Relaxed structures from a DFT study of B on P's site in In4AsP3 (P-43m)

They can include metastable forms and reference structures, such as a clean host or a free molecule. Learned potentials proposed many of the starting structures, and made any amorphous part.

A periodic cell (As6BIn24P17, charge +1, net moment 1 μB), relaxed in HSE06:
48
Lattice="-5.9341 -5.9341 5.9341 -5.9341 5.9341 5.9341 -5.9341 0 -11.8683" pbc="T T T"
In -7.444 -1.482 -10.339
In -7.527 1.719 -7.578
In -10.349 -1.515 -7.423
In -10.425 4.473 -7.371
As -5.924 0.148 -6.085
P -8.837 -2.966 -5.972
P -8.962 2.974 -5.915
As -11.876 -5.829 -5.839
As -11.889 -0.148 -5.81
In -7.408 -1.445 -4.51
In -10.386 1.466 -4.402
In -10.313 -4.253 -4.338
In -13.48 -1.693 -4.291
B -11.793 -3.001 -2.973
P -8.882 -0.027 -2.995
P -2.969 -0.003 -2.978
P -11.868 2.97 -2.97
P -5.95 2.951 -2.984
P -14.858 -0.036 -2.923
In -10.305 -1.655 -1.599
In -10.344 4.458 -1.555
In -4.417 -1.534 -1.529
In -13.335 1.462 -1.524
In -7.448 1.496 -1.509
As -11.825 -0.097 -0.079
P -8.851 -2.993 -0.01
As -5.946 -0.03 -0.023
P -8.915 2.976 -0.028
In -10.345 -4.411 1.492
In -13.372 -1.504 1.482
In -7.424 -1.515 1.512
In -10.338 1.469 1.464
In -4.493 1.485 1.508
In -7.447 4.394 1.525
P -14.81 0.032 2.932
P -11.855 2.975 2.889
P -5.92 -2.975 2.977
P -8.905 -0.03 2.97
P -2.99 0.035 2.971
P -5.955 2.94 3.037
In -7.448 -4.426 4.428
In -10.383 -1.52 4.423
In -13.327 1.495 4.406
In -7.472 1.445 4.489
P -8.949 -3.013 5.937
As -11.866 -0.02 5.945
P -8.896 2.966 5.961
In -10.356 1.488 7.446

A periodic cell (As6BIn24P17, net moment 2 μB), relaxed in HSE06:
48
Lattice="-5.9341 -5.9341 5.9341 -5.9341 5.9341 5.9341 -5.9341 0 -11.8683" pbc="T T T"
In -7.444 -1.482 -10.348
P -8.907 0.025 -8.888
In -7.423 1.689 -7.601
In -10.352 -1.499 -7.421
As -5.945 0.091 -6.034
P -8.882 -2.975 -5.937
As -11.903 -0.088 -5.859
P -8.918 2.961 -5.943
As -11.854 -5.845 -5.846
In -7.42 -1.461 -4.495
In -10.372 1.486 -4.436
In -10.376 -4.246 -4.269
In -13.361 -1.663 -4.263
B -11.866 -2.983 -2.978
P -14.84 -0.015 -2.953
P -8.896 -0.02 -2.993
P -2.967 0.004 -2.97
P -11.866 2.967 -2.973
P -5.938 2.962 -2.98
In -10.376 -1.664 -1.674
In -16.315 -1.458 -1.452
In -4.425 -1.527 -1.53
In -13.362 1.487 -1.509
In -7.452 1.499 -1.52
In -10.355 4.451 -1.53
As -11.831 -0.086 -0.084
P -8.892 -2.976 -0.033
As -5.939 -0.011 -0.019
P -8.907 2.97 -0.015
In -10.356 -4.423 1.483
In -13.381 -1.501 1.479
In -7.437 -1.52 1.492
In -10.351 1.467 1.466
In -4.449 1.497 1.507
In -7.441 4.408 1.523
P -14.823 0.02 2.945
P -11.865 2.964 2.909
P -5.928 -2.97 2.974
P -8.899 -0.022 2.962
P -5.935 2.962 3.015
In -7.444 -4.422 4.445
In -10.363 -1.519 4.433
In -13.349 1.495 4.417
In -7.446 1.467 4.461
As -11.862 -0.012 5.944
P -8.892 2.97 5.941
P -8.907 -2.973 5.957
In -10.352 1.502 7.446

A periodic cell (As6BIn24P17, charge -1, net moment 1 μB), relaxed in HSE06:
48
Lattice="-5.9341 -5.9341 5.9341 -5.9341 5.9341 5.9341 -5.9341 0 -11.8683" pbc="T T T"
In -7.429 -1.469 -10.351
P -8.851 0.069 -8.878
In -7.341 1.764 -7.552
In -10.318 -1.469 -7.443
P -8.876 -2.971 -5.962
As -5.961 0.071 -5.998
As -11.837 -5.872 -5.89
As -11.895 -0.076 -5.886
P -8.92 2.968 -5.919
In -7.443 -1.47 -4.469
In -10.367 1.471 -4.428
In -10.464 -4.179 -4.333
In -13.279 -1.754 -4.323
B -11.851 -2.962 -2.976
P -14.787 -0.068 -2.995
P -2.965 -0.01 -2.971
P -11.866 2.962 -2.972
P -5.966 2.963 -2.979
P -8.95 -0.069 -2.95
In -10.468 -1.746 -1.608
In -7.446 -4.433 -1.515
In -16.295 -1.472 -1.479
In -4.429 -1.524 -1.512
In -13.363 1.468 -1.516
In -7.477 1.477 -1.532
In -10.368 4.467 -1.531
P -8.89 -2.979 0.011
As -11.833 -0.065 -0.049
As -5.942 -0.004 -0.006
P -8.912 2.973 -0.023
In -10.365 -4.437 1.499
In -13.409 -1.464 1.502
In -7.433 -1.521 1.511
In -10.367 1.486 1.474
In -4.424 1.498 1.505
In -7.437 4.407 1.505
P -14.88 0.069 2.931
P -11.87 2.968 2.933
P -5.9 -2.968 2.969
P -8.901 -0.001 2.965
P -5.932 2.961 2.992
In -7.431 -4.437 4.428
In -10.37 -1.522 4.418
In -7.433 1.48 4.46
P -8.912 -2.981 5.916
As -11.861 -0.003 5.933
P -8.89 2.974 5.948
In -10.325 1.478 7.458

A periodic cell (As6BIn24P17, charge -2), relaxed in HSE06:
48
Lattice="-5.9341 -5.9341 5.9341 -5.9341 5.9341 5.9341 -5.9341 0 -11.8683" pbc="T T T"
P -8.854 0.009 -8.889
In -7.243 1.671 -7.631
In -10.325 -1.492 -7.437
As -5.965 0.007 -5.971
P -8.852 2.929 -5.975
P -8.926 -3.006 -5.92
In -7.467 -1.5 -4.458
In -10.33 1.495 -4.465
In -13.357 4.436 -4.442
In -10.535 -4.262 -4.266
In -13.18 -1.686 -4.265
B -11.856 -2.973 -2.981
P -14.785 -0.036 -3.009
P -8.93 -0.033 -2.953
P -2.958 -0.009 -2.979
P -11.856 2.946 -2.98
In -10.536 -1.683 -1.696
In -7.474 -4.445 -1.519
In -16.248 -1.501 -1.503
In -4.431 -1.522 -1.526
In -13.384 1.495 -1.5
In -7.45 1.484 -1.541
In -10.36 4.439 -1.519
P -8.929 -2.953 -0.037
As -17.751 0.006 0.01
As -11.834 -0.034 -0.045
As -5.927 -0.004 -0.006
P -8.893 2.957 -0.01
In -10.36 -4.448 1.468
In -13.389 -1.491 1.476
In -7.448 -1.536 1.485
In -10.375 1.487 1.483
In -4.376 1.491 1.496
In -7.422 4.411 1.501
P -11.864 -2.972 2.949
P -14.862 0.011 2.927
P -11.88 2.955 2.949
P -5.919 -2.972 2.96
P -8.892 -0.003 2.956
P -5.906 2.956 2.959
In -7.422 -4.447 4.444
In -10.338 -1.535 4.427
In -7.409 1.488 4.428
P -8.856 -2.952 5.946
As -11.857 -0.004 5.92
As -5.948 -0.035 5.949
P -8.893 2.959 5.918
In -10.332 1.486 7.452

A periodic cell (As6BIn24P17, charge +2), relaxed in HSE06:
48
Lattice="-5.9341 -5.9341 5.9341 -5.9341 5.9341 5.9341 -5.9341 0 -11.8683" pbc="T T T"
In -7.237 1.443 -7.637
P -8.867 2.848 -6.104
P -8.767 -2.91 -6.038
As -11.79 0.019 -5.975
As -6.022 0.008 -5.78
In -10.176 -4.549 -4.856
In -10.284 1.501 -4.436
In -7.459 -1.518 -4.311
P -11.819 2.991 -3.043
P -8.954 -0.036 -2.925
P -2.953 -0.034 -2.931
P -5.958 2.912 -2.947
P -9.713 -5.119 -2.432
B -11.05 -3.797 -2.254
In -10.32 -1.72 -1.602
In -13.294 1.495 -1.623
In -4.446 -1.518 -1.503
In -7.511 1.484 -1.482
In -7.475 -4.253 -1.385
In -10.534 4.458 -1.426
As -11.791 -0.027 -0.126
As -5.943 0.014 -0.014
P -8.955 3.007 -0.043
P -8.873 -2.863 0.197
In -13.048 -1.871 1.112
In -10.367 1.504 1.487
In -4.441 1.504 1.487
In -7.48 4.422 1.49
In -10.303 -4.465 1.551
In -7.412 -1.402 1.595
P -2.937 0.021 2.919
P -5.948 2.964 2.918
P -5.918 -2.93 2.966
P -8.915 0.063 3
P -11.871 2.93 2.984
In -7.431 -4.397 4.356
In -10.424 -1.458 4.361
In -4.375 -1.498 4.359
In -7.436 1.555 4.423
In -4.418 4.374 4.353
As -5.975 5.876 5.844
P -8.959 -2.985 5.853
As -11.943 -0.005 5.895
P -8.912 2.965 5.929
In -7.765 -1.191 7.083
In -10.444 1.542 7.38
In -7.466 4.409 7.427
P -8.959 0.047 8.88

A periodic cell (As6BIn24P17, charge +4), relaxed in HSE06:
48
Lattice="-5.9341 -5.9341 5.9341 -5.9341 5.9341 5.9341 -5.9341 0 -11.8683" pbc="T T T"
In -7.649 1.459 -7.334
P -8.759 -2.841 -6.112
As -5.755 0.155 -6.029
P -9.026 2.993 -5.922
In -10.071 -4.516 -4.835
In -7.512 -1.476 -4.366
In -10.397 1.418 -4.393
P -11.862 2.977 -3.058
P -2.917 -0.036 -2.967
P -9.084 -0.172 -2.908
P -5.996 2.867 -2.929
P -9.585 -5.263 -2.476
In -13.338 1.49 -1.658
B -10.957 -4.33 -1.489
In -7.393 -4.216 -1.461
In -4.409 -1.501 -1.528
In -7.543 1.354 -1.502
In -10.368 4.297 -1.547
In -10.497 -1.855 -1.421
As -11.864 -0.008 -0.1
P -8.889 2.944 -0.056
As -5.901 0.007 -0.036
P -8.792 -2.861 0.155
In -13.08 -1.82 1.212
In -4.46 1.572 1.44
In -7.445 4.458 1.419
In -1.484 -1.472 1.457
In -10.337 1.495 1.458
In -10.194 -4.336 1.644
In -7.382 -1.341 1.589
P -5.914 -2.929 2.917
P -2.935 0.076 2.861
P -11.833 3.018 2.866
P -5.968 2.992 2.886
P -8.931 0.061 2.985
In -7.412 -4.374 4.337
In -10.432 -1.473 4.339
In -4.414 -1.471 4.297
In -7.459 1.589 4.386
P -8.958 -2.978 5.804
As -11.905 0.038 5.841
As -5.887 0.029 5.827
As -5.936 -5.894 5.866
P -8.885 3.01 5.918
In -7.79 -1.172 7.02
In -10.41 1.566 7.348
P -8.963 0.036 8.848
In -10.43 -1.495 10.252

A periodic cell (As6BIn24P17, charge -4), relaxed in HSE06:
48
Lattice="-5.9341 -5.9341 5.9341 -5.9341 5.9341 5.9341 -5.9341 0 -11.8683" pbc="T T T"
P -8.813 -0.011 -8.905
In -7.217 1.659 -7.624
In -10.312 -1.481 -7.455
P -8.916 -3.028 -5.974
As -5.918 -0.006 -5.983
P -8.801 2.945 -5.96
In -7.458 -1.539 -4.502
In -10.31 1.48 -4.501
In -10.527 -4.241 -4.28
In -13.176 -1.661 -4.234
P -11.88 2.938 -3.064
B -11.843 -2.961 -2.97
P -5.99 -2.978 -2.964
P -8.916 -0.072 -3.02
P -14.772 0.01 -3.02
P -2.999 0.144 -2.93
In -10.544 -1.647 -1.676
In -7.429 1.475 -1.653
In -10.366 4.462 -1.664
In -4.433 -1.5 -1.558
In -16.185 -1.48 -1.495
In -13.317 1.463 -1.498
P -8.904 2.959 -0.278
P -8.898 -2.935 -0.084
As -17.752 0.038 -0.028
As -5.95 0.019 -0.008
As -11.713 0.057 0.025
In -13.332 -1.431 1.445
In -10.342 -4.365 1.451
In -7.461 -1.54 1.496
In -4.341 1.483 1.491
In -10.167 1.694 1.586
In -7.983 3.862 2.007
P -5.875 -2.961 2.932
P -11.848 -2.92 2.928
P -14.827 0.071 2.883
P -8.906 -0.061 2.999
P -5.767 2.927 3.009
In -7.43 -4.34 4.438
In -7.41 1.512 4.382
In -10.427 -1.483 4.531
In -13.33 1.412 4.495
As -5.956 -0.041 5.937
P -8.935 2.933 5.903
P -8.852 -2.897 5.985
As -12.073 -0.214 6.136
In -10.414 1.407 7.363
In -7.438 4.422 7.355

A periodic cell (As6BIn24P17, charge +3, net moment 1 μB), relaxed in HSE06:
48
Lattice="-5.9341 -5.9341 5.9341 -5.9341 5.9341 5.9341 -5.9341 0 -11.8683" pbc="T T T"
In -7.515 1.585 -7.642
P -8.719 -2.84 -6.101
As -5.741 0.205 -5.978
P -8.97 2.895 -6.011
In -10.038 -4.523 -4.847
In -7.451 -1.349 -4.445
In -10.354 1.421 -4.403
P -5.946 -2.899 -3.071
P -11.823 2.992 -3.059
P -9.079 -0.187 -2.9
P -2.912 -0.057 -2.92
P -5.993 2.871 -2.919
P -9.66 -5.202 -2.474
B -11.138 -4.26 -1.651
In -13.306 1.498 -1.662
In -7.457 -4.2 -1.461
In -4.429 -1.536 -1.517
In -7.562 1.367 -1.51
In -10.394 4.357 -1.495
In -10.464 -1.891 -1.382
As -11.852 -0.012 -0.092
As -5.918 0.006 -0.047
P -8.902 2.951 -0.045
P -8.77 -2.86 0.23
In -13.074 -1.874 1.161
In -4.471 1.544 1.439
In -7.45 4.452 1.439
In -1.492 -1.48 1.47
In -10.36 1.511 1.481
In -7.359 -1.342 1.615
In -10.187 -4.376 1.659
P -5.907 -2.94 2.945
P -2.981 0.03 2.859
P -5.965 2.977 2.9
P -8.937 0.058 2.993
In -4.399 -1.497 4.335
In -7.408 -4.393 4.358
In -10.444 -1.468 4.36
In -7.462 1.57 4.4
In -4.481 4.407 4.356
P -8.961 -2.986 5.82
As -11.936 0.049 5.842
As -5.882 0.018 5.849
As -5.925 -5.906 5.88
P -8.889 2.989 5.933
In -7.792 -1.178 7.044
In -10.419 1.544 7.361
P -8.965 0.03 8.875

A periodic cell (As6BIn24P17), relaxed in HSE06:
48
Lattice="-5.9341 -5.9341 5.9341 -5.9341 5.9341 5.9341 -5.9341 0 -11.8683" pbc="T T T"
In -7.43 -1.456 -10.338
P -8.848 0.105 -8.879
In -10.31 -1.466 -7.455
In -7.41 1.817 -7.511
P -8.833 -2.958 -6.001
As -5.948 0.117 -6.027
As -11.85 -5.839 -5.875
As -11.89 -0.116 -5.866
P -8.96 2.988 -5.885
In -7.424 -1.454 -4.484
In -10.407 -4.137 -4.387
In -13.346 -1.803 -4.363
In -10.387 1.449 -4.403
B -11.829 -2.962 -2.978
P -14.784 -0.096 -2.985
P -8.952 -0.095 -2.957
P -2.966 -0.018 -2.973
P -11.865 2.97 -2.973
P -5.984 2.957 -2.979
In -10.415 -1.787 -1.554
In -7.42 -4.427 -1.518
In -16.322 -1.461 -1.47
In -4.423 -1.531 -1.507
In -13.337 1.444 -1.538
In -7.486 1.468 -1.527
In -10.364 4.482 -1.546
As -11.829 -0.092 -0.058
P -8.857 -2.999 0.038
As -5.946 -0.011 -0.01
P -8.921 2.979 -0.039
In -10.36 -4.43 1.517
In -13.412 -1.454 1.516
In -7.417 -1.515 1.525
In -10.354 1.48 1.466
In -4.456 1.499 1.506
In -7.442 4.398 1.501
P -14.883 0.103 2.928
P -11.858 2.975 2.915
P -5.883 -2.971 2.969
P -8.902 -0.008 2.967
P -5.947 2.958 3.011
In -7.434 -4.433 4.407
In -10.388 -1.518 4.407
In -7.449 1.467 4.478
P -8.944 -3.008 5.889
As -11.86 -0.006 5.935
P -8.882 2.977 5.966
In -10.317 1.466 7.456

A periodic cell (As6BIn24P17, charge +1, net moment 3 μB), relaxed in HSE06:
48
Lattice="-5.9341 -5.9341 5.9341 -5.9341 5.9341 5.9341 -5.9341 0 -11.8683" pbc="T T T"
P -8.897 0.025 -8.902
In -7.41 1.582 -7.514
In -10.362 -1.504 -7.436
As -5.914 0.049 -5.993
P -8.892 2.968 -5.952
As -11.89 -5.888 -5.885
P -8.905 -2.96 -5.926
As -11.873 -0.046 -5.895
In -7.425 -1.483 -4.47
In -10.391 -4.351 -4.364
In -13.352 -1.583 -4.351
In -10.364 1.499 -4.433
B -11.865 -2.965 -2.971
P -8.899 -0.021 -2.997
P -2.966 0.003 -2.972
P -11.868 2.964 -2.971
P -5.935 2.966 -2.976
P -14.833 -0.025 -2.948
In -10.378 -1.584 -1.592
In -7.414 -4.426 -1.524
In -16.308 -1.483 -1.466
In -4.429 -1.515 -1.527
In -13.373 1.498 -1.508
In -7.442 1.502 -1.513
In -10.35 4.425 -1.525
As -11.858 -0.046 -0.051
P -8.898 -2.978 -0.033
As -5.934 -0.006 -0.01
P -8.893 2.966 -0.015
In -10.349 -4.42 1.498
In -13.377 -1.5 1.492
In -7.437 -1.508 1.497
In -1.52 -1.511 1.519
In -10.338 1.482 1.474
In -4.45 1.513 1.517
In -7.439 4.417 1.518
P -11.856 2.961 2.92
P -5.931 -2.973 2.964
P -14.838 0.023 2.96
P -8.899 -0.015 2.963
P -5.944 2.964 3.005
In -7.452 -4.421 4.426
In -10.362 -1.508 4.427
In -7.46 1.485 4.45
As -11.865 -0.008 5.936
P -8.909 2.966 5.938
P -8.899 -2.976 5.957
In -10.355 1.496 7.438

A periodic cell (As6BIn24P17, charge +1, net moment 1 μB), relaxed in DD-RSH-CAM:
48
Lattice="-5.9341 -5.9341 5.9341 -5.9341 5.9341 5.9341 -5.9341 0 -11.8683" pbc="T T T"
In -7.446 -1.478 -10.335
In -7.524 1.734 -7.571
In -10.345 -1.51 -7.427
In -10.424 4.478 -7.368
As -5.926 0.152 -6.087
P -8.829 -2.963 -5.98
P -8.968 2.976 -5.907
As -11.876 -5.822 -5.834
As -11.894 -0.153 -5.81
In -7.403 -1.44 -4.514
In -10.39 1.463 -4.401
In -10.311 -4.236 -4.344
In -13.476 -1.704 -4.297
B -11.799 -2.999 -2.974
P -8.887 -0.035 -2.995
P -2.969 -0.007 -2.976
P -5.954 2.95 -2.983
P -11.867 2.971 -2.971
P -14.852 -0.042 -2.927
In -10.304 -1.668 -1.597
In -10.346 4.461 -1.556
In -4.419 -1.538 -1.529
In -13.331 1.459 -1.528
In -7.455 1.494 -1.512
As -11.823 -0.105 -0.082
P -8.848 -2.998 -0.004
As -5.948 -0.03 -0.025
P -8.917 2.978 -0.029
In -10.347 -4.414 1.496
In -13.377 -1.502 1.487
In -7.423 -1.516 1.514
In -10.339 1.467 1.462
In -4.493 1.485 1.51
In -7.445 4.39 1.527
P -14.816 0.04 2.93
P -11.857 2.973 2.886
P -5.915 -2.977 2.976
P -8.904 -0.029 2.97
P -2.985 0.043 2.976
P -5.953 2.941 3.041
In -7.448 -4.425 4.424
In -10.385 -1.52 4.42
In -13.325 1.495 4.407
In -7.469 1.443 4.492
P -8.954 -3.016 5.931
As -11.865 -0.021 5.948
P -8.893 2.968 5.962
In -10.35 1.487 7.447

A periodic cell (As6BIn24P17, net moment 2 μB), relaxed in DD-RSH-CAM:
48
Lattice="-5.9341 -5.9341 5.9341 -5.9341 5.9341 5.9341 -5.9341 0 -11.8683" pbc="T T T"
In -7.444 -1.482 -10.348
P -8.907 0.024 -8.886
In -7.425 1.691 -7.601
In -10.351 -1.5 -7.42
As -5.947 0.092 -6.036
P -8.88 -2.977 -5.939
As -11.906 -0.09 -5.858
P -8.92 2.959 -5.941
As -11.851 -5.843 -5.844
In -7.421 -1.46 -4.496
In -10.373 1.485 -4.435
In -10.374 -4.244 -4.269
In -13.362 -1.664 -4.262
B -11.866 -2.983 -2.978
P -14.84 -0.015 -2.954
P -8.896 -0.02 -2.992
P -2.966 0.004 -2.97
P -11.866 2.967 -2.973
P -5.939 2.962 -2.981
In -10.375 -1.665 -1.675
In -7.416 -4.439 -1.518
In -16.314 -1.458 -1.451
In -4.425 -1.529 -1.532
In -13.36 1.486 -1.509
In -7.453 1.5 -1.521
In -10.355 4.451 -1.53
As -11.827 -0.088 -0.084
P -8.892 -2.976 -0.033
As -5.939 -0.011 -0.019
P -8.908 2.971 -0.015
In -10.356 -4.423 1.483
In -13.381 -1.501 1.479
In -7.438 -1.52 1.493
In -10.351 1.468 1.466
In -4.448 1.497 1.508
In -7.441 4.406 1.525
P -14.824 0.02 2.943
P -11.867 2.964 2.907
P -5.928 -2.97 2.974
P -8.899 -0.021 2.962
P -5.933 2.962 3.016
In -7.444 -4.422 4.445
In -10.363 -1.519 4.432
In -7.446 1.467 4.461
As -11.863 -0.012 5.945
P -8.892 2.971 5.94
P -8.907 -2.972 5.956
In -10.35 1.503 7.446

A periodic cell (As6BIn24P17, charge -1, net moment 1 μB), relaxed in DD-RSH-CAM:
48
Lattice="-5.9341 -5.9341 5.9341 -5.9341 5.9341 5.9341 -5.9341 0 -11.8683" pbc="T T T"
In -7.43 -1.468 -10.349
P -8.849 0.071 -8.874
In -7.342 1.766 -7.55
In -10.317 -1.468 -7.442
P -8.873 -2.974 -5.965
As -5.964 0.071 -5.999
As -11.835 -5.872 -5.889
As -11.898 -0.077 -5.886
P -8.922 2.966 -5.917
In -7.445 -1.47 -4.469
In -10.368 1.469 -4.426
In -10.462 -4.177 -4.335
In -13.28 -1.756 -4.324
B -11.852 -2.962 -2.976
P -14.785 -0.07 -2.998
P -2.965 -0.012 -2.971
P -11.866 2.962 -2.972
P -5.967 2.963 -2.981
P -8.951 -0.07 -2.946
In -10.466 -1.748 -1.606
In -7.448 -4.433 -1.516
In -16.293 -1.472 -1.48
In -4.429 -1.526 -1.513
In -13.362 1.467 -1.519
In -7.478 1.478 -1.533
In -10.367 4.468 -1.532
P -8.888 -2.978 0.013
As -11.83 -0.066 -0.049
As -5.942 -0.004 -0.007
P -8.913 2.974 -0.024
In -10.365 -4.437 1.499
In -13.411 -1.465 1.501
In -7.432 -1.521 1.514
In -10.366 1.488 1.475
In -4.422 1.498 1.506
In -7.437 4.405 1.506
P -14.882 0.07 2.927
P -11.873 2.968 2.933
P -5.899 -2.968 2.972
P -8.901 -0.001 2.965
P -5.93 2.961 2.993
In -7.432 -4.437 4.428
In -10.371 -1.522 4.415
In -7.433 1.482 4.46
P -8.914 -2.981 5.914
As -11.861 -0.002 5.934
P -8.889 2.975 5.949
In -10.324 1.479 7.459

A periodic cell (As6BIn24P17, charge -2), relaxed in DD-RSH-CAM:
48
Lattice="-5.9341 -5.9341 5.9341 -5.9341 5.9341 5.9341 -5.9341 0 -11.8683" pbc="T T T"
P -8.853 0.009 -8.886
In -7.243 1.669 -7.63
In -10.323 -1.493 -7.435
As -5.967 0.005 -5.969
P -8.85 2.924 -5.977
P -8.928 -3.011 -5.919
In -7.471 -1.502 -4.457
In -10.33 1.495 -4.464
In -13.358 4.437 -4.441
In -10.536 -4.264 -4.267
In -13.18 -1.684 -4.267
B -11.856 -2.973 -2.981
P -14.784 -0.036 -3.012
P -2.958 -0.009 -2.978
P -11.856 2.946 -2.981
P -8.932 -0.033 -2.95
In -10.536 -1.681 -1.695
In -7.477 -4.445 -1.519
In -16.244 -1.503 -1.505
In -4.431 -1.523 -1.527
In -13.384 1.494 -1.501
In -7.449 1.486 -1.542
In -10.359 4.439 -1.52
P -8.93 -2.95 -0.038
As -17.748 0.004 0.009
As -11.831 -0.033 -0.043
As -5.927 -0.003 -0.006
P -8.893 2.958 -0.01
In -10.358 -4.447 1.467
In -13.391 -1.493 1.474
In -7.448 -1.537 1.486
In -10.374 1.49 1.485
In -4.373 1.491 1.496
In -7.422 4.41 1.502
P -11.864 -2.972 2.947
P -14.863 0.011 2.923
P -5.919 -2.971 2.962
P -8.892 -0.002 2.956
P -11.883 2.956 2.95
P -5.903 2.956 2.959
In -7.424 -4.446 4.445
In -10.338 -1.535 4.426
In -7.41 1.491 4.426
P -8.855 -2.949 5.946
As -11.857 -0.003 5.92
As -5.95 -0.034 5.948
P -8.893 2.96 5.918
In -10.333 1.488 7.453

A periodic cell (As6BIn24P17, charge +2), relaxed in DD-RSH-CAM:
48
Lattice="-5.9341 -5.9341 5.9341 -5.9341 5.9341 5.9341 -5.9341 0 -11.8683" pbc="T T T"
In -7.246 1.454 -7.651
P -8.869 2.849 -6.108
P -8.754 -2.901 -6.045
As -11.785 0.008 -5.965
As -6.028 0.019 -5.787
In -10.16 -4.551 -4.868
In -10.28 1.503 -4.44
In -7.46 -1.514 -4.307
P -11.814 2.994 -3.052
P -8.958 -0.031 -2.92
P -2.958 -0.031 -2.932
P -5.962 2.916 -2.939
P -9.706 -5.125 -2.441
B -11.043 -3.803 -2.264
In -10.329 -1.715 -1.605
In -13.288 1.499 -1.629
In -4.445 -1.522 -1.504
In -7.513 1.487 -1.479
In -7.475 -4.255 -1.386
In -10.532 4.459 -1.431
As -11.796 -0.025 -0.123
As -5.943 0.011 -0.019
P -8.959 3.01 -0.044
P -8.877 -2.858 0.194
In -13.069 -1.856 1.13
In -10.308 -4.459 1.549
In -1.535 -1.523 1.494
In -10.366 1.503 1.486
In -4.445 1.504 1.484
In -7.484 4.421 1.493
In -7.412 -1.401 1.598
P -2.944 0.023 2.918
P -5.951 2.96 2.918
P -5.916 -2.934 2.963
P -8.914 0.066 3.003
P -11.871 2.928 2.982
In -7.429 -4.398 4.354
In -10.418 -1.459 4.365
In -4.375 -1.502 4.358
In -7.431 1.549 4.432
In -4.425 4.374 4.355
As -5.978 5.878 5.846
P -8.955 -2.991 5.854
As -11.946 -0.01 5.895
P -8.911 2.962 5.931
In -7.75 -1.214 7.107
In -10.44 1.534 7.38
P -8.957 0.044 8.889

A periodic cell (As6BIn24P17, charge +4), relaxed in DD-RSH-CAM:
48
Lattice="-5.9341 -5.9341 5.9341 -5.9341 5.9341 5.9341 -5.9341 0 -11.8683" pbc="T T T"
In -7.621 1.51 -7.35
P -8.75 -2.828 -6.116
As -5.754 0.147 -6.024
P -9.034 3.003 -5.916
In -10.068 -4.496 -4.832
In -7.504 -1.443 -4.382
In -10.389 1.415 -4.393
P -11.862 2.977 -3.067
P -2.925 -0.036 -2.967
P -9.102 -0.188 -2.898
P -6.005 2.862 -2.913
P -9.575 -5.279 -2.482
In -13.339 1.494 -1.659
B -10.951 -4.353 -1.496
In -7.392 -4.209 -1.473
In -4.411 -1.515 -1.533
In -7.552 1.339 -1.501
In -10.368 4.282 -1.546
In -10.535 -1.876 -1.436
As -11.863 -0.001 -0.103
P -8.879 2.942 -0.054
As -5.894 0.004 -0.041
P -8.804 -2.855 0.142
In -13.09 -1.803 1.23
In -4.459 1.57 1.445
In -7.445 4.463 1.42
In -1.488 -1.461 1.465
In -10.33 1.494 1.456
In -10.2 -4.329 1.643
In -7.386 -1.338 1.583
P -11.837 3.023 2.847
P -5.914 -2.933 2.907
P -2.926 0.095 2.874
P -5.975 2.986 2.889
P -8.933 0.057 2.989
In -7.411 -4.377 4.332
In -10.429 -1.482 4.349
In -4.409 -1.472 4.287
In -4.507 4.44 4.325
In -7.461 1.582 4.397
P -8.953 -2.989 5.807
As -11.907 0.04 5.835
As -5.878 0.02 5.829
As -5.937 -5.882 5.878
P -8.882 3.011 5.925
In -7.779 -1.186 7.033
In -10.402 1.555 7.347
P -8.962 0.027 8.858

A periodic cell (As6BIn24P17, charge -4), relaxed in DD-RSH-CAM:
48
Lattice="-5.9341 -5.9341 5.9341 -5.9341 5.9341 5.9341 -5.9341 0 -11.8683" pbc="T T T"
P -8.813 -0.01 -8.903
In -7.217 1.655 -7.622
In -10.312 -1.481 -7.453
P -8.918 -3.034 -5.974
As -5.918 -0.008 -5.978
P -8.8 2.942 -5.961
In -7.463 -1.543 -4.501
In -10.31 1.479 -4.501
In -10.529 -4.242 -4.281
In -13.175 -1.659 -4.235
P -11.88 2.937 -3.064
B -11.844 -2.961 -2.968
P -5.994 -2.982 -2.962
P -8.917 -0.072 -3.017
P -14.77 0.013 -3.024
P -2.996 0.145 -2.933
In -10.545 -1.644 -1.675
In -7.426 1.475 -1.652
In -10.366 4.465 -1.665
In -4.432 -1.502 -1.563
In -16.181 -1.479 -1.496
In -13.315 1.461 -1.498
P -8.899 2.964 -0.276
P -8.896 -2.933 -0.09
As -17.752 0.038 -0.03
As -5.951 0.014 -0.007
As -11.706 0.062 0.03
In -10.338 -4.361 1.448
In -13.331 -1.431 1.443
In -7.464 -1.542 1.499
In -4.339 1.482 1.488
In -10.165 1.696 1.588
In -7.973 3.873 2.001
P -5.871 -2.96 2.93
P -11.848 -2.918 2.927
P -14.825 0.073 2.88
P -8.912 -0.064 3.002
P -5.765 2.932 3.004
In -7.429 -4.335 4.436
In -7.414 1.517 4.376
In -10.432 -1.483 4.535
In -13.329 1.405 4.5
As -5.962 -0.038 5.933
P -8.939 2.932 5.904
P -8.851 -2.893 5.986
As -12.085 -0.227 6.148
In -10.418 1.403 7.361
In -7.44 4.421 7.355
